Relaxed structures from a DFT study of SiMe2Cl2 adsorbed on bare α-Al2O3(0001)

They can include metastable forms and reference structures, such as a clean host or a free molecule. Learned potentials proposed many of the starting structures, and made any amorphous part.

A slab (Al56C2Cl2H6O84Si), relaxed in r2SCAN+rVV10 with the first 35 atoms held:
151
Lattice="12.5758 0 0 -6.2879 10.891 0 0 0 28" pbc="T T F"
Al 0.001 0 5
Al 8.085 1.556 5
Al 3.594 3.112 5
Al -0.897 4.668 5
Al 7.187 6.224 5
Al 2.696 7.78 5
Al -1.796 9.335 5
O 11.002 0.59 5.137
O 1.299 1.069 5.137
O 3.871 1.453 5.137
O 6.511 2.146 5.137
O 9.383 2.625 5.137
O -0.621 3.009 5.137
O 2.019 3.702 5.137
O 4.892 4.181 5.137
O 7.464 4.565 5.137
O -2.472 5.258 5.137
O 0.401 5.737 5.137
O 2.972 6.121 5.137
O 5.612 6.814 5.137
O -4.091 7.293 5.137
O -1.519 7.677 5.137
O 1.121 8.369 5.137
O 3.994 8.848 5.137
O 6.565 9.233 5.137
O -3.37 9.925 5.137
O -0.498 10.404 5.137
O 2.074 10.789 5.137
Al 5.391 1.038 6.002
Al 0.899 2.594 6.002
Al 8.984 4.149 6.002
Al 4.492 5.705 6.002
Al 0.001 7.261 6.002
Al -4.49 8.817 6.002
Al 3.594 10.373 6.002
Al 2.694 0.52 6.284
Al 10.782 2.075 6.284
Al 6.289 3.631 6.284
Al 1.796 5.185 6.284
Al -2.694 6.742 6.284
Al 5.392 8.299 6.284
Al 0.899 9.854 6.283
O 4.277 0.063 7.283
O 6.791 0.562 7.282
O 9.592 0.934 7.281
O -0.216 1.618 7.279
O 2.302 2.116 7.278
O 5.101 2.493 7.285
O 7.868 3.173 7.283
O 10.38 3.674 7.277
O 0.612 4.048 7.279
O 3.383 4.734 7.278
O 5.895 5.23 7.283
O 8.695 5.601 7.281
O -1.111 6.285 7.283
O 1.405 6.785 7.285
O 4.204 7.158 7.284
O 6.971 7.838 7.284
O -3.088 8.338 7.284
O -0.287 8.713 7.284
O 2.479 9.398 7.282
O 4.996 9.895 7.281
O -4.777 10.263 7.277
Al 0.005 0.002 8.174
Al 8.085 1.557 8.178
Al 3.586 3.115 8.173
Al -0.899 4.662 8.176
Al 7.191 6.222 8.179
Al 2.697 7.783 8.178
Al -1.797 9.336 8.179
Al 5.387 1.041 8.579
Al 0.897 2.591 8.606
Al 8.986 4.149 8.583
Al 4.493 5.706 8.571
Al 0.001 7.258 8.579
Al -4.491 8.817 8.584
Al 3.597 10.376 8.582
O 8.374 0.105 9.478
O 11.175 0.477 9.475
O 1.116 0.958 9.458
O 3.882 1.662 9.482
O 6.678 2.032 9.484
O 9.198 2.533 9.481
O -0.623 3.226 9.459
O 2.207 3.597 9.456
O 4.708 4.103 9.492
O 7.477 4.771 9.478
O -2.302 5.144 9.481
O 0.218 5.645 9.482
O 2.994 6.321 9.492
O 5.776 6.695 9.491
O 8.299 7.198 9.48
O -1.503 7.881 9.484
O 1.292 8.252 9.484
O 3.807 8.757 9.477
O 6.578 9.435 9.48
O -3.199 9.811 9.482
O -0.684 10.317 9.483
Al 2.678 0.533 10.482
Al 10.799 2.078 10.476
Al 6.29 3.63 10.479
Al 1.788 5.164 10.472
Al -2.691 6.736 10.478
Al 5.393 8.309 10.479
Al 0.9 9.858 10.477
Al 0.007 0.018 10.754
Al 8.094 1.558 10.759
Al 3.568 3.106 10.752
Al -0.884 4.649 10.76
Al 7.194 6.224 10.763
Al 2.695 7.781 10.76
Al -1.804 9.341 10.76
O 6.969 0.45 11.622
O 9.611 1.143 11.624
O -0.385 1.54 11.6
O 2.445 2.017 11.615
O 5.1 2.698 11.621
O 7.685 3.079 11.626
O -2.012 3.556 11.63
O 0.634 4.224 11.612
O 3.191 4.633 11.637
O 6.075 5.111 11.624
Al 4.498 5.709 11.632
O 8.711 5.806 11.627
O -1.294 6.18 11.622
O 1.572 6.665 11.62
O 4.215 7.373 11.623
O 6.788 7.748 11.624
O -2.916 8.225 11.624
O -0.279 8.926 11.621
O 2.296 9.306 11.624
O 5.175 9.792 11.621
O -4.77 10.48 11.63
O -2.205 10.866 11.625
Al 5.391 1.037 11.714
Al 8.988 4.146 11.749
Al -0.005 7.264 11.71
Al -4.491 8.82 11.75
Al 3.598 10.375 11.751
Al 0.888 2.587 12.039
H 1.859 5.543 13.615
H 3.993 3.112 13.694
Cl 0.714 2.479 14.406
C 1.816 5.471 14.706
C 3.847 3.063 14.776
H 0.818 5.754 15.046
H 3.92 2.024 15.099
H 2.537 6.173 15.134
Si 2.218 3.767 15.243
H 4.644 3.632 15.262
Cl 1.898 3.54 17.256

A slab (Al56C2Cl2H6O84Si), relaxed in r2SCAN+rVV10 with the first 35 atoms held:
151
Lattice="12.5758 0 0 -6.2879 10.891 0 0 0 28" pbc="T T F"
Al 0.001 0 5
Al 8.085 1.556 5
Al 3.594 3.112 5
Al -0.897 4.668 5
Al 7.187 6.224 5
Al 2.696 7.78 5
Al -1.796 9.335 5
O 11.002 0.59 5.137
O 1.299 1.069 5.137
O 3.871 1.453 5.137
O 6.511 2.146 5.137
O 9.383 2.625 5.137
O -0.621 3.009 5.137
O 2.019 3.702 5.137
O 4.892 4.181 5.137
O 7.464 4.565 5.137
O -2.472 5.258 5.137
O 0.401 5.737 5.137
O 2.972 6.121 5.137
O 5.612 6.814 5.137
O -4.091 7.293 5.137
O -1.519 7.677 5.137
O 1.121 8.369 5.137
O 3.994 8.848 5.137
O 6.565 9.233 5.137
O -3.37 9.925 5.137
O -0.498 10.404 5.137
O 2.074 10.789 5.137
Al 5.391 1.038 6.002
Al 0.899 2.594 6.002
Al 8.984 4.149 6.002
Al 4.492 5.705 6.002
Al 0.001 7.261 6.002
Al -4.49 8.817 6.002
Al 3.594 10.373 6.002
Al 2.695 0.52 6.284
Al 10.782 2.075 6.284
Al 6.288 3.631 6.284
Al 1.797 5.185 6.284
Al -2.694 6.742 6.284
Al 5.391 8.298 6.284
Al 0.898 9.854 6.283
O 4.278 0.061 7.283
O 6.794 0.561 7.284
O 9.593 0.933 7.283
O -0.217 1.616 7.28
O 2.302 2.115 7.279
O 5.103 2.49 7.283
O 7.868 3.174 7.283
O 10.38 3.674 7.277
O 0.612 4.046 7.278
O 3.383 4.734 7.278
O 5.895 5.23 7.282
O 8.694 5.602 7.282
O -1.114 6.285 7.282
O 1.402 6.785 7.282
O 4.204 7.161 7.285
O 6.971 7.841 7.282
O -3.088 8.339 7.282
O -0.287 8.713 7.282
O 2.481 9.397 7.283
O 4.996 9.897 7.284
O -4.777 10.264 7.278
Al 0.009 0.001 8.177
Al 8.085 1.558 8.177
Al 3.59 3.116 8.175
Al -0.898 4.662 8.173
Al 7.187 6.225 8.178
Al 2.693 7.778 8.179
Al -1.796 9.335 8.178
Al 5.388 1.039 8.581
Al 0.9 2.594 8.604
Al 8.983 4.151 8.58
Al 4.492 5.705 8.582
Al -0.001 7.256 8.581
Al -4.49 8.818 8.581
Al 3.597 10.374 8.573
O 8.381 0.1 9.487
O 11.171 0.475 9.485
O 1.112 0.961 9.462
O 3.884 1.659 9.48
O 6.683 2.031 9.482
O 9.197 2.534 9.479
O -0.625 3.223 9.455
O 2.207 3.597 9.457
O 4.71 4.093 9.482
O 7.477 4.771 9.483
O -2.306 5.142 9.483
O 0.215 5.642 9.476
O 2.986 6.328 9.482
O 5.785 6.7 9.481
O 8.3 7.201 9.481
O -1.507 7.883 9.479
O 1.292 8.252 9.479
O 3.809 8.766 9.489
O 6.582 9.437 9.483
O -3.2 9.811 9.483
O -0.682 10.313 9.482
Al 2.684 0.532 10.479
Al 10.799 2.082 10.464
Al 6.284 3.632 10.479
Al 1.79 5.166 10.477
Al -2.691 6.74 10.475
Al 5.396 8.302 10.48
Al 0.895 9.85 10.479
Al 0.011 0.021 10.762
Al 8.087 1.56 10.758
Al 3.577 3.11 10.755
Al -0.886 4.653 10.753
Al 7.187 6.225 10.761
Al 2.691 7.768 10.761
Al -1.8 9.338 10.76
O 6.967 0.449 11.623
O 9.613 1.141 11.615
O -0.383 1.548 11.616
O 2.453 2.011 11.607
O 5.107 2.699 11.621
O 7.688 3.081 11.629
O -2.016 3.552 11.627
O 0.625 4.226 11.603
O 3.19 4.633 11.629
O 6.068 5.116 11.626
O 8.707 5.814 11.627
O -1.297 6.182 11.617
O 1.572 6.661 11.624
O 4.216 7.365 11.623
O 6.787 7.748 11.626
O -2.914 8.225 11.624
O -0.28 8.917 11.624
O 2.288 9.295 11.622
O 5.179 9.79 11.623
O -4.766 10.482 11.634
O -2.2 10.862 11.624
Al 5.389 1.04 11.729
Al 8.986 4.156 11.733
Al 4.49 5.703 11.734
Al -0.002 7.255 11.742
Al -4.49 8.82 11.73
Al 3.593 10.363 11.659
Al 0.905 2.596 12.017
H 10.489 1.722 13.574
Cl 1.069 2.635 14.416
C 10.61 1.632 14.657
Cl -1.496 4.799 14.719
H 11.028 0.648 14.884
H 9.627 1.717 15.128
Si -0.859 2.946 15.287
C -0.495 2.939 17.096
H -0.085 1.975 17.401
H 0.217 3.722 17.358
H -1.417 3.115 17.654

A slab (Al56C2Cl2H6O84Si), relaxed in r2SCAN+rVV10 with the first 35 atoms held:
151
Lattice="12.5758 0 0 -6.2879 10.891 0 0 0 28" pbc="T T F"
Al 0.001 0 5
Al 8.085 1.556 5
Al 3.594 3.112 5
Al -0.897 4.668 5
Al 7.187 6.224 5
Al 2.696 7.78 5
Al -1.796 9.335 5
O 11.002 0.59 5.137
O 1.299 1.069 5.137
O 3.871 1.453 5.137
O 6.511 2.146 5.137
O 9.383 2.625 5.137
O -0.621 3.009 5.137
O 2.019 3.702 5.137
O 4.892 4.181 5.137
O 7.464 4.565 5.137
O -2.472 5.258 5.137
O 0.401 5.737 5.137
O 2.972 6.121 5.137
O 5.612 6.814 5.137
O -4.091 7.293 5.137
O -1.519 7.677 5.137
O 1.121 8.369 5.137
O 3.994 8.848 5.137
O 6.565 9.233 5.137
O -3.37 9.925 5.137
O -0.498 10.404 5.137
O 2.074 10.789 5.137
Al 5.391 1.038 6.002
Al 0.899 2.594 6.002
Al 8.984 4.149 6.002
Al 4.492 5.705 6.002
Al 0.001 7.261 6.002
Al -4.49 8.817 6.002
Al 3.594 10.373 6.002
Al 2.696 0.518 6.283
Al 10.78 2.075 6.283
Al 6.289 3.631 6.284
Al 1.797 5.187 6.284
Al -2.695 6.743 6.284
Al 5.392 8.298 6.284
Al 0.899 9.854 6.284
O 4.28 0.065 7.279
O 6.793 0.561 7.282
O 9.593 0.934 7.282
O -0.216 1.618 7.281
O 2.301 2.118 7.281
O 5.103 2.491 7.282
O 7.87 3.173 7.282
O 10.385 3.672 7.282
O 0.611 4.046 7.282
O 3.379 4.731 7.282
O 5.894 5.229 7.282
O 8.697 5.598 7.279
O -1.112 6.285 7.283
O 1.402 6.784 7.283
O 4.204 7.158 7.283
O 6.971 7.841 7.28
O -3.088 8.339 7.28
O -0.287 8.714 7.283
O 2.48 9.397 7.283
O 4.992 9.897 7.278
O -4.777 10.269 7.279
Al 8.086 1.556 8.178
Al 3.594 3.113 8.175
Al -0.898 4.667 8.177
Al 7.191 6.225 8.174
Al 2.695 7.779 8.178
Al -1.799 9.338 8.175
Al -6.287 10.888 8.17
Al 5.392 1.038 8.581
Al 0.899 2.593 8.583
Al 8.983 4.15 8.582
Al 4.495 5.707 8.582
Al -0.001 7.262 8.583
Al -4.491 8.816 8.598
Al 3.593 10.373 8.581
O 8.375 0.103 9.481
O 11.171 0.475 9.481
O 1.114 0.974 9.471
O 3.885 1.657 9.481
O 6.683 2.032 9.481
O 9.199 2.532 9.48
O -0.609 3.217 9.478
O 2.193 3.588 9.478
O 4.708 4.089 9.479
O 7.477 4.769 9.48
O -2.301 5.144 9.482
O 0.216 5.644 9.481
O 2.986 6.328 9.481
O 5.786 6.701 9.479
O 8.301 7.188 9.466
O -1.509 7.884 9.48
O 1.293 8.255 9.48
O 3.811 8.759 9.485
O 6.565 9.445 9.464
O -3.186 9.818 9.465
O -0.682 10.316 9.485
Al 2.691 0.509 10.466
Al 10.782 2.074 10.473
Al 6.291 3.633 10.477
Al 1.797 5.185 10.477
Al -2.702 6.75 10.476
Al 5.403 8.3 10.474
Al 0.897 9.853 10.478
Al -6.28 10.884 10.744
Al 8.087 1.556 10.76
Al 3.594 3.111 10.755
Al -0.899 4.67 10.759
Al 7.192 6.233 10.754
Al 2.699 7.779 10.76
Al -1.807 9.334 10.756
O 6.967 0.447 11.624
O 9.608 1.14 11.623
O -0.396 1.52 11.615
O 2.473 2 11.617
O 5.113 2.696 11.622
O 7.686 3.08 11.624
O -2.016 3.558 11.625
O 0.621 4.251 11.626
O 3.194 4.634 11.624
O 6.071 5.12 11.622
O 8.706 5.811 11.629
O -1.301 6.195 11.624
O 1.577 6.671 11.623
O 4.221 7.367 11.625
O 6.798 7.758 11.613
O -2.931 8.232 11.617
O -0.283 8.921 11.623
O 2.295 9.302 11.624
O 5.179 9.786 11.639
O -4.764 10.464 11.605
O -2.202 10.856 11.638
Al 5.391 1.035 11.735
Al 8.984 4.151 11.748
Al 4.494 5.705 11.748
Al 0.001 7.262 11.75
Al 3.596 10.37 11.736
Al 0.899 2.593 11.774
Al -4.492 8.818 11.934
H 7.055 9.04 13.794
H -3.684 9.389 13.826
H 0.221 1.189 14.006
H 1.99 1.456 13.956
C -4.598 9.141 14.387
C 1.129 1.284 14.611
H -4.431 8.209 14.926
H 1.021 2.118 15.306
Si -4.884 10.597 15.52
Cl 6.063 10.161 16.685
Cl -3.236 10.764 16.728

A slab (Al56C2Cl2H6O84Si), relaxed in r2SCAN+rVV10 with the first 35 atoms held:
151
Lattice="12.5758 0 0 -6.2879 10.891 0 0 0 28" pbc="T T F"
Al 0.001 0 5
Al 8.085 1.556 5
Al 3.594 3.112 5
Al -0.897 4.668 5
Al 7.187 6.224 5
Al 2.696 7.78 5
Al -1.796 9.335 5
O 11.002 0.59 5.137
O 1.299 1.069 5.137
O 3.871 1.453 5.137
O 6.511 2.146 5.137
O 9.383 2.625 5.137
O -0.621 3.009 5.137
O 2.019 3.702 5.137
O 4.892 4.181 5.137
O 7.464 4.565 5.137
O -2.472 5.258 5.137
O 0.401 5.737 5.137
O 2.972 6.121 5.137
O 5.612 6.814 5.137
O -4.091 7.293 5.137
O -1.519 7.677 5.137
O 1.121 8.369 5.137
O 3.994 8.848 5.137
O 6.565 9.233 5.137
O -3.37 9.925 5.137
O -0.498 10.404 5.137
O 2.074 10.789 5.137
Al 5.391 1.038 6.002
Al 0.899 2.594 6.002
Al 8.984 4.149 6.002
Al 4.492 5.705 6.002
Al 0.001 7.261 6.002
Al -4.49 8.817 6.002
Al 3.594 10.373 6.002
Al 2.696 0.516 6.279
Al 10.778 2.075 6.28
Al 6.292 3.633 6.283
Al 1.798 5.189 6.282
Al -2.693 6.744 6.285
Al 5.391 8.297 6.287
Al 0.897 9.855 6.285
O 4.28 0.064 7.276
O 6.798 0.566 7.282
O 9.595 0.934 7.284
O -0.217 1.61 7.282
O 2.302 2.107 7.269
O 5.11 2.486 7.273
O 7.874 3.177 7.281
O 10.389 3.671 7.279
O 0.612 4.04 7.274
O 3.374 4.734 7.289
O 5.893 5.231 7.278
O 8.699 5.605 7.28
O -1.108 6.286 7.281
O 1.402 6.79 7.286
O 4.195 7.154 7.297
O 6.971 7.845 7.277
O -3.093 8.346 7.271
O -0.276 8.716 7.288
O 2.473 9.399 7.292
O 4.989 9.893 7.284
O -4.783 10.27 7.28
Al 8.089 1.564 8.18
Al 3.608 3.098 8.157
Al -0.895 4.667 8.165
Al 7.186 6.23 8.174
Al 2.686 7.786 8.182
Al -1.797 9.336 8.166
Al 6.284 10.877 8.18
Al 5.402 1.037 8.585
Al 0.888 2.562 8.557
Al 8.99 4.162 8.583
Al 4.497 5.708 8.607
Al -0.008 7.273 8.62
Al -4.49 8.822 8.585
Al 3.589 10.377 8.587
O 2.202 3.542 9.421
O -1.532 7.908 9.439
O 8.376 0.108 9.492
O 11.171 0.481 9.488
O 1.113 0.972 9.477
O 3.894 1.661 9.476
O 6.691 2.044 9.481
O 9.209 2.546 9.478
O -0.589 3.223 9.477
O 4.708 4.073 9.452
O 7.482 4.783 9.468
O -2.277 5.157 9.466
O 0.255 5.641 9.462
O 2.92 6.342 9.508
O 5.791 6.714 9.461
O 8.303 7.21 9.476
O 3.798 8.756 9.483
O 6.571 9.441 9.479
O -3.2 9.827 9.472
O -0.673 10.319 9.468
O 1.299 8.222 9.55
Al 1.822 5.073 10.293
Al 2.7 0.527 10.473
Al 10.79 2.102 10.475
Al 6.294 3.655 10.472
Al -2.67 6.765 10.461
Al 5.381 8.285 10.479
Al 0.886 9.853 10.501
Al 3.622 3.128 10.747
Al -1.788 9.348 10.733
Al 0.004 0.002 10.763
Al 8.087 1.574 10.761
Al -0.87 4.731 10.753
Al 7.188 6.232 10.753
Al 2.685 7.809 10.782
O 3.178 4.704 11.519
O 6.968 0.468 11.633
O 9.614 1.177 11.628
O -0.389 1.542 11.621
O 2.477 2.037 11.607
O 5.118 2.717 11.636
O 7.701 3.106 11.619
O -1.982 3.601 11.622
O 0.677 4.305 11.574
O 6.057 5.128 11.589
O 8.724 5.825 11.608
O -1.243 6.254 11.566
O 4.186 7.336 11.596
O 6.785 7.754 11.627
O -2.902 8.243 11.62
O -0.279 8.932 11.585
O 2.306 9.332 11.636
O 5.167 9.784 11.627
O -4.762 10.48 11.624
O -2.194 10.876 11.611
Al 0.899 2.626 11.729
Al 3.603 10.408 11.736
Al 5.391 1.052 11.775
Al 9.006 4.169 11.765
Al -4.483 8.819 11.771
Al 4.508 5.695 12.006
O 1.531 6.873 12.309
Al -0.267 7.414 12.361
Si 2.031 6.601 13.869
Cl 4.148 5.772 14.217
H 1.815 4.224 14.336
H 0.205 4.986 14.304
H 3.413 8.522 14.41
Cl -0.749 7.591 14.457
H 1.687 8.954 14.513
C 1.238 5.104 14.624
C 2.426 8.188 14.737
H 1.26 5.19 15.713
H 2.462 8.03 15.817
